Relaxed point defects in CaAl12O19 (P63/mmc)

Each is one defect in a periodic cell, named by the atoms that it adds and removes. Nearby atoms may have rearranged, and its site needn't be the most stable one. Unless it was free, the lattice is the bulk crystal's, which may come from another functional.

One interstitial Li atom (Al72Ca6LiO114, charge +1), loosely relaxed in r2SCAN:
193
Lattice="8.3426 4.8166 0 0 9.6332 0 0 0 21.8186" pbc="T T T"
Al 2.757 1.604 0.576
Al 0.023 6.421 0.576
Al 5.561 6.391 0.59
O 4.253 10.372 1.039
O 6.869 10.372 1.039
O 5.561 3.213 1.135
O 2.773 3.314 1.149
O 1.496 5.557 1.148
O 0.008 8.131 1.149
O 5.561 8.11 1.092
O 1.285 10.373 1.148
O 4.073 5.543 1.153
O 7.049 5.542 1.154
O 2.785 8.015 1.181
O 8.338 8.015 1.181
Al 5.561 11.252 2.121
Al 4.163 8.812 2.341
Al 6.96 8.811 2.341
Al 1.368 3.998 2.368
Al 4.184 3.988 2.388
Al 2.789 6.431 2.378
Al 8.334 6.431 2.378
Al 1.412 8.814 2.368
Al 6.939 13.622 2.389
O 5.562 9.667 3.088
O 2.794 9.597 3.24
O 8.328 9.597 3.24
O 4.23 11.996 3.202
O 6.893 11.997 3.203
O 1.351 2.423 3.272
O 2.778 4.803 3.297
O 5.561 4.761 3.273
O 1.43 7.239 3.272
O 4.149 7.242 3.267
O 6.974 7.241 3.267
O 0.003 9.619 3.297
Al 2.783 11.228 4.146
Al 8.34 11.228 4.146
Al 5.561 6.424 4.171
Li 5.562 11.061 4.288
O 2.842 3.043 5.434
Al 2.759 4.807 5.369
O 1.209 5.636 5.446
Ca 2.81 8.092 5.398
Ca 8.302 8.093 5.396
Al 0.02 9.623 5.37
O 1.57 10.454 5.446
O 8.285 12.677 5.435
O 4.298 5.668 5.472
O 6.824 5.667 5.472
O 5.564 7.87 5.505
O 4.131 10.464 5.472
O 6.991 10.464 5.472
Ca 5.557 3.536 5.725
Al 5.561 9.546 5.948
Al 2.791 1.617 6.748
Al 8.331 11.25 6.748
Al 5.562 6.447 6.781
O 1.36 2.437 7.63
O 2.782 4.818 7.642
O 8.341 4.818 7.642
O 1.421 7.254 7.63
O 4.214 2.437 7.671
O 5.561 4.802 7.69
O 4.15 7.26 7.681
O 6.973 7.259 7.681
O 2.806 9.618 7.673
O 5.562 9.628 7.735
O 8.316 9.618 7.673
O 6.908 12.07 7.67
Al 0.01 1.622 8.518
Al 1.377 4.017 8.516
Al 2.771 6.438 8.518
Al 1.404 8.833 8.516
Al 4.168 4.017 8.571
Al 6.955 4.017 8.57
Al 4.129 8.813 8.62
Al 6.994 8.813 8.62
Al 5.562 11.287 8.606
O 0.006 3.217 9.736
O 5.561 3.218 9.749
O 2.774 8.033 9.735
O 1.292 0.756 9.766
O 2.777 3.328 9.773
O 1.488 5.572 9.766
O 4.071 5.566 9.778
O 7.052 5.565 9.777
O 0.004 8.145 9.772
O 5.561 8.143 9.807
O 4.269 10.388 9.799
O 6.854 10.388 9.799
Al 2.772 1.614 10.315
Al 0.008 6.43 10.315
Al 5.562 6.416 10.317
Al 0.006 0.007 10.922
Al 2.774 4.824 10.922
Al 5.561 9.639 10.953
Al 0.001 3.213 11.557
Al 5.561 3.215 11.569
Al 2.778 8.03 11.557
O 0 1.494 12.056
O 2.778 1.609 12.11
O 1.487 4.077 12.055
O 4.066 4.073 12.056
O 7.055 4.073 12.056
O 2.779 6.31 12.056
O 0.002 6.425 12.11
O 5.561 6.42 12.112
O 1.292 8.894 12.055
O 4.267 8.89 12.067
O 6.855 8.89 12.067
O 5.561 11.128 12.071
Al 1.403 0.813 13.306
Al 2.779 3.197 13.305
Al 1.376 5.629 13.306
Al 4.184 5.626 13.306
Al 6.938 5.626 13.305
Al 0 8.014 13.304
Al 5.561 8.01 13.315
Al 4.155 10.445 13.317
Al 6.966 10.445 13.317
O 0 0 14.19
O 1.412 2.397 14.163
O 4.142 2.397 14.171
O 0.002 4.849 14.174
O 2.779 4.817 14.19
O 5.561 4.841 14.163
O 1.367 7.213 14.162
O 4.195 7.207 14.171
O 6.926 7.207 14.171
O 5.561 9.633 14.197
O 2.777 9.666 14.174
O 6.979 12.03 14.171
Al 0 3.209 15.082
Al 5.561 3.21 15.083
Al 2.779 8.025 15.082
Al 2.78 4.811 16.344
Al 0 9.627 16.344
Ca 2.772 1.6 16.363
O 0.008 1.743 16.354
O 1.267 3.932 16.358
O 4.299 3.945 16.359
O 6.821 3.947 16.359
Ca 0.019 6.416 16.363
Ca 5.567 6.406 16.363
O 2.766 6.56 16.355
O 1.511 8.747 16.358
O 7.078 8.75 16.358
O 4.042 8.752 16.358
Al 5.561 9.627 16.361
O 5.559 11.381 16.357
Al -0.001 3.201 17.635
Al 2.78 8.017 17.635
Al 5.561 12.836 17.635
O 0.003 4.84 18.543
O 2.777 4.807 18.537
O 4.2 7.187 18.536
O 6.922 7.187 18.536
O 0.002 9.624 18.537
O 5.561 9.62 18.507
O 2.776 9.656 18.543
O 4.139 12.02 18.545
O 6.983 12.019 18.545
O 1.407 2.387 18.554
O 5.561 4.821 18.566
O 1.372 7.204 18.554
Al 2.773 3.187 19.413
Al 1.377 5.619 19.416
Al 4.182 5.613 19.416
Al 6.94 5.613 19.417
Al 0.006 8.004 19.413
Al 5.561 7.996 19.391
Al 1.402 10.436 19.416
Al 4.157 10.432 19.397
Al 6.965 10.432 19.397
O 2.769 1.601 20.601
O 0.011 6.417 20.601
O 5.561 6.397 20.61
O 4.268 8.862 20.633
O 6.854 8.862 20.633
O 5.561 11.108 20.632
O 1.483 4.064 20.677
O 4.062 4.056 20.668
O 2.785 6.296 20.676
O 8.337 6.296 20.676
O 1.296 8.881 20.677
O 7.06 13.689 20.668
Al 5.561 12.832 21.129
Al 2.784 8.016 21.176
Al 8.338 8.016 21.176
Al 5.561 9.589 21.746
Al 2.782 4.805 21.808
Al 8.341 14.438 21.808

One interstitial Li atom (Al72Ca6LiO114, charge -1), loosely relaxed in r2SCAN:
193
Lattice="8.3426 4.8166 0 0 9.6332 0 0 0 21.8186" pbc="T T T"
Al 2.772 4.792 0.024
Al 5.587 9.663 0.023
Al 5.405 6.518 0.517
Al 0.022 6.476 0.594
Al 2.791 1.738 0.728
O 1.312 0.766 1.079
O 6.992 5.623 1.115
O 8.314 13.007 1.13
O 0.009 3.233 1.207
O 5.554 3.215 1.209
O 2.738 3.38 1.215
O 1.484 5.594 1.163
O 2.729 8.105 1.229
O 4.259 10.426 1.162
O 6.874 10.456 1.156
O 4.043 5.423 1.289
O 5.668 8.278 1.266
Al 1.362 4.036 2.413
Al 6.925 4.048 2.369
Al 2.787 6.447 2.409
Al 8.307 6.471 2.364
Al 1.395 8.845 2.386
Al 4.173 8.853 2.409
Al 6.973 8.862 2.424
Al 5.582 11.298 2.392
Al 4.182 4.032 2.462
O 1.361 2.427 3.243
O 8.339 4.854 3.244
O 4.192 2.437 3.276
O 0.001 4.813 3.293
O 5.576 4.782 3.329
O 1.416 7.266 3.275
O 4.146 7.267 3.278
O 7.003 7.279 3.316
O 2.777 9.632 3.269
O 5.564 9.696 3.341
O 6.929 12.102 3.277
O 2.748 4.833 3.37
Al 2.766 1.62 4.182
Al 5.571 6.446 4.182
Al 0 6.462 4.182
Al 2.77 4.836 5.369
Al 5.557 9.665 5.353
O 1.505 0.902 5.464
O 2.763 3.084 5.46
Ca 5.601 3.237 5.451
Al 8.342 4.842 5.499
O 1.263 5.731 5.471
O 4.286 5.721 5.466
O 6.83 5.719 5.479
O 5.558 7.913 5.463
Ca 2.794 8.029 5.465
Ca 8.328 8.021 5.459
O 4.033 10.524 5.464
O 7.069 10.546 5.463
O 8.332 12.732 5.467
Al 2.784 1.624 6.742
Al -0.001 6.433 6.743
Al 5.554 6.441 6.743
O 8.341 4.829 7.639
O 8.341 9.612 7.65
O 1.363 2.431 7.657
O 4.199 2.435 7.653
O 2.779 4.827 7.654
O 5.563 4.801 7.654
O 6.975 7.249 7.657
O 1.413 7.253 7.658
O 4.141 7.254 7.654
O 2.777 9.616 7.653
O 5.562 9.646 7.658
O 6.929 12.069 7.658
Al 1.377 4.016 8.518
Al 4.184 4.017 8.517
Al 6.934 4.015 8.528
Al 2.779 6.447 8.522
Al 8.342 6.452 8.529
Al 1.407 8.832 8.526
Al 4.158 8.837 8.519
Al 6.964 8.834 8.519
Al 5.562 11.264 8.52
O 0.001 3.215 9.719
O 5.564 3.219 9.718
O 2.778 8.037 9.718
O 1.291 0.751 9.768
O 2.782 3.328 9.767
O 1.489 5.57 9.768
O 4.075 5.571 9.767
O 7.052 5.567 9.768
O 0 8.149 9.769
O 5.562 8.144 9.768
O 4.269 10.386 9.769
O 6.858 10.385 9.769
Al 2.782 1.611 10.29
Al 0.001 6.427 10.291
Al 5.562 6.427 10.291
Al 0.001 0.001 10.913
Al 2.783 4.819 10.906
Al 5.563 9.634 10.907
Al 0.004 3.208 11.526
Al 2.781 8.027 11.525
Al 5.565 12.84 11.526
O 0 1.49 12.047
O 1.492 4.066 12.035
O 4.08 4.069 12.036
O 2.784 6.311 12.04
O 1.294 8.884 12.049
O 4.268 8.882 12.039
O 6.857 8.879 12.037
O 5.567 11.123 12.036
O 7.051 13.702 12.047
O 0.006 6.422 12.095
O 5.565 6.418 12.096
O 2.782 11.23 12.093
Al 2.787 3.191 13.291
Al 1.383 5.62 13.297
Al 4.185 5.62 13.291
Al 6.94 5.619 13.296
Al 0.005 8 13.301
Al 5.565 8.008 13.29
Al 1.412 10.436 13.301
Al 4.161 10.432 13.295
Al 6.967 10.433 13.293
O 0.005 4.832 14.148
O 2.785 4.809 14.144
O 5.564 9.623 14.146
O 4.155 12.019 14.144
O 1.422 2.39 14.155
O 5.561 4.843 14.169
O 1.372 7.2 14.17
O 4.202 7.203 14.162
O 6.925 7.201 14.166
O 0.004 9.624 14.168
O 2.788 9.652 14.171
O 6.978 12.014 14.158
Al 0.008 3.208 15.069
Al 2.79 8.011 15.094
Al 5.557 12.824 15.07
O 0.032 1.737 16.333
O 4.276 3.88 16.346
Ca 5.536 6.42 16.298
O 7.096 8.77 16.345
O 6.833 13.533 16.332
Ca 2.765 1.604 16.374
O 1.27 3.933 16.361
O 2.828 6.537 16.375
O 1.526 8.738 16.354
O 4.07 8.719 16.381
Al 0 9.614 16.406
Ca 8.323 11.238 16.384
O 5.553 11.353 16.365
Al 2.788 4.79 16.504
Al 5.57 9.611 16.498
Al 0.01 3.198 17.626
Al 5.555 12.802 17.633
Al 2.774 8.011 17.669
O 6.92 7.193 18.449
O 8.315 14.429 18.439
O 1.424 2.365 18.545
O 2.779 4.765 18.509
O 5.539 4.815 18.458
O 1.33 7.168 18.5
O 5.57 9.611 18.531
O 2.769 9.681 18.532
O 6.987 12 18.534
O 4.166 7.208 18.622
O 8.337 9.628 18.569
O 4.138 12.003 18.581
Al 6.931 5.596 19.322
Al 1.367 5.608 19.419
Al 4.209 5.573 19.41
Al 0.013 8 19.434
Al 5.606 7.964 19.417
Al 1.353 10.406 19.395
Al 4.151 10.422 19.438
Al 6.971 10.441 19.444
Al 2.762 3.156 19.464
O 5.714 6.311 20.46
O 2.684 6.167 20.601
O 8.325 6.324 20.619
O 1.156 8.929 20.582
O 8.329 11.213 20.612
O 7.008 13.672 20.628
O 1.483 4.004 20.691
O 4.064 4.039 20.685
O 6.835 8.863 20.673
O 4.237 9.007 20.679
O 5.587 11.129 20.674
O 2.775 11.226 20.703
Al 8.325 8.005 21.212
Al 5.559 12.838 21.215
Al 3.485 7.513 21.44
Li 2.477 9.479 21.555
Al 8.256 4.841 21.76

One interstitial Li atom (Al72Ca6LiO114, atomic moments summing to 0.5 μB), loosely relaxed in r2SCAN:
193
Lattice="8.3426 4.8166 0 0 9.6332 0 0 0 21.8186" pbc="T T T"
Al 2.761 4.769 0.005
Al 5.602 9.667 0.014
Al 0.025 6.462 0.595
Al 5.51 6.471 0.593
Al 2.801 1.733 0.749
O 7.025 5.606 1.126
O 1.327 10.385 1.082
O 4.264 10.399 1.148
O 8.327 12.989 1.13
O 0.012 3.229 1.199
O 5.552 3.216 1.2
O 2.763 3.391 1.206
O 4.056 5.499 1.201
O 1.498 5.591 1.151
O 2.773 8.072 1.199
O 5.634 8.219 1.206
O 6.875 10.431 1.153
Al 1.368 4.034 2.416
Al 4.189 4.038 2.431
Al 6.942 4.033 2.383
Al 2.777 6.443 2.427
Al 8.324 6.461 2.379
Al 1.394 8.843 2.386
Al 4.176 8.852 2.424
Al 6.976 8.853 2.409
Al 5.582 11.291 2.399
O 0.003 0.03 3.234
O 1.377 2.423 3.232
O 4.185 2.434 3.25
O 0.003 4.812 3.279
O 2.768 4.836 3.336
O 5.573 4.8 3.285
O 1.415 7.265 3.264
O 4.154 7.257 3.261
O 6.994 7.27 3.29
O 2.778 9.626 3.255
O 5.57 9.677 3.313
O 6.929 12.093 3.279
Al 2.771 1.616 4.181
Al 5.576 6.44 4.182
Al 0.001 6.456 4.184
Al 2.778 4.832 5.426
Al 5.562 9.656 5.416
O 1.511 0.891 5.467
O 2.768 3.079 5.457
Ca 5.585 3.232 5.485
O 1.269 5.726 5.466
O 4.298 5.71 5.463
O 6.832 5.71 5.476
O 5.564 7.903 5.462
Ca 2.77 8.036 5.504
Ca 8.322 8.035 5.486
O 4.04 10.522 5.457
O 7.076 10.535 5.463
O 8.34 12.726 5.474
Al 0.001 0.02 5.587
Al 2.784 1.621 6.741
Al 0.001 6.431 6.745
Al 5.556 6.437 6.745
O 0 0.01 7.63
O 4.202 2.435 7.647
O 0 4.79 7.648
O 2.78 4.826 7.637
O 4.138 7.253 7.65
O 5.561 9.643 7.641
O 1.36 2.431 7.653
O 5.564 4.794 7.653
O 6.98 7.25 7.654
O 1.418 7.253 7.656
O 2.778 9.61 7.65
O 6.926 12.069 7.654
Al 1.378 4.015 8.521
Al 4.183 4.015 8.521
Al 6.933 4.012 8.536
Al 2.78 6.444 8.526
Al 8.342 6.453 8.536
Al 1.41 8.829 8.536
Al 4.159 8.833 8.523
Al 6.963 8.834 8.523
Al 5.561 11.261 8.522
O 5.561 3.217 9.718
O 2.78 8.035 9.719
O 8.342 8.034 9.718
O 1.29 0.75 9.764
O 2.781 3.329 9.763
O 1.488 5.569 9.764
O 4.073 5.569 9.764
O 7.052 5.567 9.763
O 0 8.149 9.764
O 5.561 8.146 9.765
O 4.268 10.386 9.765
O 6.855 10.386 9.766
Al 2.78 1.611 10.291
Al 0 6.428 10.292
Al 5.561 6.427 10.29
Al 0 0.003 10.914
Al 2.78 4.819 10.908
Al 5.561 9.637 10.908
Al 0 3.213 11.529
Al 5.56 3.209 11.528
Al 2.781 8.028 11.529
O 1.488 4.07 12.04
O 4.074 4.07 12.041
O 7.047 4.07 12.043
O 2.782 6.311 12.043
O 8.341 6.311 12.044
O 1.293 8.886 12.045
O 4.269 8.886 12.044
O 6.853 8.886 12.043
O 5.561 11.125 12.043
O 0.001 6.423 12.096
O 5.561 6.421 12.094
O 2.779 11.235 12.094
Al 2.781 3.195 13.292
Al 1.378 5.623 13.297
Al 4.18 5.624 13.292
Al 6.939 5.622 13.293
Al 0 8.009 13.298
Al 5.562 8.011 13.29
Al 1.403 10.438 13.297
Al 4.157 10.438 13.294
Al 6.964 10.439 13.295
O 1.418 2.39 14.159
O 0 4.841 14.158
O 2.78 4.812 14.162
O 5.558 4.847 14.166
O 1.364 7.205 14.167
O 4.201 7.206 14.164
O 6.922 7.204 14.163
O 5.561 9.628 14.168
O 2.782 9.659 14.168
O 4.146 12.021 14.155
O 6.976 12.021 14.159
O 8.341 14.446 14.166
Al 0.001 3.207 15.074
Al 2.782 8.018 15.088
Al 5.558 12.835 15.074
O 0.013 1.74 16.345
Ca 5.558 6.414 16.295
Ca 2.775 11.23 16.334
O 6.824 13.551 16.342
O 1.263 3.929 16.36
O 4.283 3.906 16.352
Al 2.779 4.798 16.439
Ca 0 6.43 16.355
O 2.802 6.549 16.365
O 1.516 8.746 16.36
O 4.049 8.74 16.371
O 7.079 8.754 16.351
Al 5.561 9.62 16.409
O 5.555 11.366 16.361
Al 8.336 14.437 16.426
Al 0 3.195 17.633
Al 5.558 12.815 17.636
Al 2.77 8.017 17.662
O 2.766 4.771 18.505
O 5.545 4.821 18.507
O 8.302 4.804 18.465
O 1.341 7.175 18.519
O 6.917 7.191 18.502
O 5.562 9.622 18.53
O 6.982 12.013 18.55
O 1.411 2.366 18.562
O 4.173 7.203 18.593
O 8.335 9.634 18.563
O 2.772 9.672 18.555
O 4.136 12.008 18.574
Al 2.762 3.16 19.445
Al 1.367 5.61 19.414
Al 4.182 5.571 19.377
Al 6.917 5.607 19.385
Al 0.015 8.006 19.431
Al 5.588 7.993 19.392
Al 1.349 10.404 19.394
Al 4.155 10.428 19.427
Al 6.97 10.442 19.429
O 5.598 6.38 20.546
O 2.748 6.174 20.616
O 8.294 6.323 20.641
O 1.163 8.928 20.591
O 8.339 11.218 20.613
O 1.48 4.021 20.684
O 4.055 4.028 20.677
O 6.994 4.07 20.65
O 4.264 8.929 20.691
O 6.841 8.876 20.671
O 5.572 11.12 20.673
O 2.782 11.217 20.71
Al 8.325 8.014 21.202
Al 5.551 12.834 21.204
Al 3.46 7.519 21.446
Li 2.512 9.501 21.522
Al 8.283 4.826 21.773

One O vacancy (Al72Ca6O113, charge +2), loosely relaxed in r2SCAN:
191
Lattice="8.3426 4.8166 0 0 9.6332 0 0 0 21.8186" pbc="T T T"
Al 0.001 0.03 0.006
Al 2.756 4.802 0.008
Al 5.588 9.619 0.008
Al 2.752 1.622 0.62
Al 0 6.388 0.621
Al 5.592 6.439 0.62
O 4.085 5.57 1.144
O 0 8.129 1.143
O 4.259 10.386 1.145
O 1.261 0.777 1.174
O 5.562 3.211 1.207
O 2.739 3.336 1.174
O 1.476 5.517 1.174
O 7.084 5.596 1.174
O 2.782 8.027 1.208
O 5.606 8.153 1.174
O 6.866 10.335 1.174
Al 4.22 4.035 2.395
Al 2.824 6.453 2.396
Al 1.397 8.777 2.395
Al 4.123 8.852 2.396
Al 5.52 11.27 2.396
Al 6.947 13.594 2.396
Al 0 1.475 2.539
Al 1.504 4.079 2.54
Al 6.84 8.895 2.54
O 1.328 2.444 3.204
O 0.001 4.743 3.205
O 7.016 7.261 3.205
O 4.174 2.451 3.266
O 5.598 4.794 3.266
O 2.862 4.863 3.32
O 1.429 7.205 3.266
O 4.169 7.268 3.266
O 0.001 9.541 3.319
O 2.745 9.61 3.266
O 5.482 9.679 3.32
O 6.914 12.022 3.267
Al 0 6.428 4.191
Al 5.557 6.419 4.191
Al 2.787 11.235 4.19
O 1.499 0.895 5.455
O 2.755 3.072 5.455
Ca 5.559 3.213 5.463
O 1.258 5.667 5.455
O 4.308 5.696 5.475
O 6.846 5.711 5.455
O 0.002 7.871 5.475
O 5.589 7.888 5.455
Ca 2.778 8.028 5.463
O 4.036 10.514 5.475
O 7.087 10.482 5.455
Al 2.791 4.822 5.593
Ca 8.341 8.028 5.602
Al 0.001 9.623 5.594
Al 5.553 9.638 5.593
Al 2.776 1.609 6.75
Al 0.001 6.416 6.75
Al 5.568 6.425 6.75
O 2.782 4.817 7.62
O 0.001 9.632 7.62
O 5.561 9.634 7.62
O 1.356 2.428 7.657
O 4.197 2.43 7.651
O 0.001 4.777 7.657
O 5.568 4.784 7.652
O 1.422 7.236 7.652
O 4.147 7.246 7.651
O 6.987 7.245 7.657
O 2.775 9.601 7.651
O 6.922 12.052 7.651
Al 0.001 1.621 8.543
Al 1.378 4.006 8.543
Al 4.191 4.007 8.53
Al 2.786 6.442 8.529
Al 1.406 8.817 8.53
Al 4.152 8.824 8.529
Al 6.966 8.823 8.543
Al 5.558 11.258 8.529
Al 6.938 13.633 8.53
O 0 3.211 9.726
O 5.562 3.211 9.719
O 2.781 8.028 9.719
O 1.29 0.744 9.763
O 2.781 3.327 9.763
O 1.492 5.561 9.763
O 4.073 5.562 9.761
O 7.054 5.561 9.763
O 0 8.142 9.761
O 5.562 8.144 9.762
O 4.272 10.378 9.76
O 6.852 10.377 9.763
Al 2.781 1.606 10.283
Al 0.001 6.421 10.283
Al 5.563 6.422 10.283
Al 2.782 4.817 10.907
Al 0 9.632 10.907
Al 5.561 9.633 10.907
Al 0 3.211 11.531
Al 5.562 3.211 11.526
Al 2.781 8.028 11.526
O 0 1.491 12.051
O 1.49 4.071 12.051
O 4.073 4.071 12.051
O 7.05 4.07 12.05
O 2.781 6.308 12.05
O 0 6.423 12.093
O 5.561 6.421 12.093
O 1.292 8.887 12.05
O 4.27 8.887 12.05
O 6.853 8.888 12.051
O 5.562 11.125 12.05
O 2.782 11.238 12.093
Al 1.403 0.809 13.283
Al 2.781 3.197 13.282
Al 1.378 5.627 13.282
Al 4.182 5.626 13.277
Al 6.94 5.626 13.283
Al 0 8.016 13.278
Al 5.562 8.013 13.282
Al 4.161 10.442 13.277
Al 6.964 10.443 13.282
O 0 0.002 14.189
O 1.421 2.391 14.162
O 2.779 4.816 14.189
O 0 4.852 14.161
O 5.561 4.854 14.164
O 1.357 7.207 14.164
O 4.204 7.205 14.164
O 6.922 7.207 14.162
O 5.563 9.632 14.189
O 2.782 9.671 14.164
O 4.14 12.022 14.164
O 6.985 12.023 14.164
Al 0 3.211 15.028
Al 5.562 3.211 15.066
Al 2.781 8.028 15.066
Ca 5.457 6.359 16.248
Ca 0.004 6.544 16.248
Ca 2.891 11.176 16.249
Al 0 0.005 16.331
Al 2.778 4.814 16.321
Al 5.566 9.631 16.323
O 0 1.753 16.364
O 1.263 3.943 16.364
O 4.31 3.963 16.351
O 2.807 6.567 16.35
O 1.503 8.735 16.351
O 4.032 8.781 16.35
O 7.079 8.758 16.364
O 5.535 11.384 16.351
O 6.839 13.552 16.351
Al 0 3.212 17.511
Al 5.562 3.211 17.639
Al 2.781 8.028 17.639
O 4.123 2.4 18.547
O 2.791 4.823 18.548
O 5.579 4.864 18.547
O 1.358 7.187 18.546
O 4.22 7.217 18.548
O 0 9.623 18.546
O 5.552 9.639 18.549
O 2.764 9.68 18.547
O 6.984 12.004 18.547
O 1.293 2.465 18.716
O 0 4.704 18.717
O 7.051 7.282 18.717
Al 4.196 5.634 19.428
Al 0 7.999 19.428
Al 4.146 10.451 19.428
Al 2.814 3.216 19.465
Al 1.411 5.646 19.465
Al 6.94 5.589 19.465
Al 5.529 8.033 19.465
Al 1.403 10.406 19.465
Al 6.932 10.463 19.465
Al 0 3.213 20.041
O 0 6.431 20.629
O 5.555 6.418 20.629
O 2.789 11.235 20.629
O 0 1.476 20.668
O 1.504 4.08 20.67
O 4.08 4.07 20.69
O 2.783 6.316 20.691
O 1.297 8.882 20.689
O 4.263 8.886 20.691
O 6.839 8.897 20.67
O 5.56 11.132 20.691
O 7.046 13.699 20.69
Al 5.562 3.212 21.215
Al 2.781 8.028 21.215

One O vacancy (Al72Ca6O113, charge +1, atomic moments summing to 0.4 μB), loosely relaxed in r2SCAN:
191
Lattice="8.3426 4.8166 0 0 9.6332 0 0 0 21.8186" pbc="T T T"
Al 0.002 0.006 0.005
Al 2.783 4.813 0.001
Al 5.564 9.639 0.005
Al 2.783 1.61 0.61
Al 0.001 6.421 0.621
Al 5.564 6.421 0.621
O 0.011 3.21 1.212
O 5.555 3.209 1.213
O 2.782 3.324 1.158
O 1.491 5.558 1.159
O 4.075 5.558 1.159
O 7.055 5.565 1.165
O 2.783 8.02 1.191
O 5.568 8.143 1.159
O 1.301 10.381 1.165
O 4.265 10.381 1.165
O 6.854 10.382 1.165
O 8.34 12.959 1.16
Al 0.014 1.629 2.399
Al 1.381 4.009 2.396
Al 4.185 4.009 2.397
Al 6.943 4.017 2.391
Al 2.783 6.431 2.379
Al 1.396 8.801 2.372
Al 4.17 8.801 2.372
Al 6.966 8.834 2.392
Al 5.552 11.262 2.398
O 1.398 2.431 3.293
O 4.168 2.431 3.293
O 0 4.782 3.28
O 2.783 4.812 3.305
O 5.567 4.782 3.28
O 1.417 7.229 3.258
O 4.148 7.228 3.257
O 6.994 7.254 3.278
O 2.783 9.534 3.272
O 0.019 9.643 3.3
O 5.548 9.642 3.3
O 6.915 12.07 3.279
Al 2.783 11.12 4.09
Al -0.001 6.43 4.161
Al 5.566 6.43 4.161
Al 0.042 0.051 5.453
O 1.549 1.007 5.455
Al 2.784 4.843 5.454
O 1.278 5.741 5.455
O 4.29 5.74 5.455
O 6.839 5.713 5.455
O 0.006 7.921 5.455
Ca 2.78 7.854 5.456
O 5.557 7.918 5.454
Ca 8.169 8.074 5.456
Al 5.523 9.682 5.454
O 7.071 10.527 5.454
O 4.018 10.64 5.455
Ca 5.739 12.887 5.456
Al 0 6.43 6.748
Al 5.567 6.43 6.748
Al 2.784 11.119 6.82
O 1.398 2.431 7.616
O 4.168 2.431 7.616
O 0 4.782 7.629
O 2.782 4.812 7.605
O 5.567 4.782 7.629
O 6.993 7.254 7.631
O 2.783 9.534 7.637
O 0.019 9.643 7.61
O 5.548 9.642 7.61
O 6.915 12.07 7.63
O 1.417 7.229 7.651
O 4.149 7.229 7.652
Al 0.014 1.63 8.511
Al 1.381 4.009 8.513
Al 4.185 4.009 8.514
Al 6.943 4.017 8.517
Al 2.783 6.431 8.531
Al 1.396 8.801 8.538
Al 4.17 8.801 8.537
Al 6.966 8.833 8.518
Al 5.552 11.262 8.511
O 0.011 3.21 9.698
O 5.554 3.209 9.696
O 7.055 5.566 9.745
O 2.783 8.02 9.718
O 1.301 10.381 9.745
O 4.265 10.381 9.745
O 6.854 10.382 9.745
O 2.783 3.325 9.752
O 1.491 5.558 9.75
O 4.076 5.558 9.751
O 5.568 8.143 9.75
O 8.34 12.959 9.75
Al 2.783 1.61 10.3
Al 0.002 6.421 10.289
Al 5.565 6.421 10.289
Al 0.002 0.006 10.905
Al 2.783 4.813 10.908
Al 5.564 9.639 10.905
Al 0.003 3.214 11.523
Al 5.562 3.214 11.522
Al 2.783 8.027 11.537
O 0.003 1.495 12.035
O 1.491 4.071 12.04
O 4.075 4.071 12.04
O 7.051 4.075 12.033
O 2.783 6.306 12.04
O 1.292 8.891 12.037
O 4.273 8.891 12.036
O 6.857 8.891 12.033
O 5.562 11.129 12.034
O 2.783 1.607 12.096
O 0.002 6.424 12.089
O 5.564 6.424 12.089
Al 1.405 0.813 13.296
Al 2.783 3.197 13.298
Al 1.379 5.629 13.294
Al 4.186 5.629 13.295
Al 6.94 5.63 13.292
Al 0.001 8.015 13.292
Al 5.564 8.015 13.292
Al 4.16 10.446 13.295
Al 6.968 10.446 13.293
O 0.001 0.003 14.174
O 1.417 2.395 14.162
O 4.148 2.395 14.162
O 0.001 4.849 14.16
O 2.783 4.818 14.179
O 5.564 4.849 14.159
O 1.367 7.213 14.157
O 4.198 7.214 14.157
O 6.93 7.214 14.157
O 5.564 9.636 14.174
O 2.783 9.663 14.158
O 6.978 12.03 14.157
Al 0.001 3.214 15.078
Al 5.564 3.214 15.078
Al 2.783 8.03 15.079
Al 0.002 0.003 16.364
O 1.266 3.946 16.364
O 4.299 3.943 16.364
O 6.828 3.945 16.364
Al 2.784 4.82 16.363
Ca 0.006 6.422 16.364
Ca 5.572 6.422 16.364
O 2.78 6.571 16.364
O 8.338 6.57 16.364
O 1.518 8.761 16.364
O 4.047 8.763 16.364
O 7.079 8.76 16.364
Al 5.565 9.636 16.364
Ca 2.789 11.241 16.364
O 5.565 11.387 16.364
Al 0.001 3.214 17.649
Al 5.565 3.214 17.65
Al 2.783 8.03 17.649
O 2.783 4.818 18.549
O 0.001 0.002 18.554
O 1.417 2.395 18.566
O 4.148 2.395 18.566
O 0.002 4.849 18.569
O 5.564 4.849 18.569
O 1.367 7.214 18.571
O 4.198 7.214 18.571
O 6.93 7.214 18.571
O 5.564 9.636 18.554
O 2.783 9.663 18.57
O 6.979 12.03 18.571
Al 1.405 0.813 19.432
Al 2.783 3.197 19.43
Al 1.379 5.629 19.434
Al 4.186 5.629 19.433
Al 6.94 5.63 19.436
Al 0.001 8.015 19.436
Al 5.564 8.015 19.436
Al 4.16 10.446 19.433
Al 6.968 10.446 19.435
O 2.783 1.607 20.632
O 0.002 6.424 20.639
O 5.564 6.424 20.639
O 0.003 1.495 20.694
O 1.491 4.071 20.688
O 4.075 4.071 20.688
O 7.051 4.075 20.695
O 2.783 6.306 20.688
O 1.292 8.891 20.691
O 4.273 8.891 20.691
O 6.857 8.891 20.695
O 5.562 11.129 20.694
Al 0.003 3.214 21.206
Al 5.562 3.214 21.206
Al 2.783 8.027 21.191
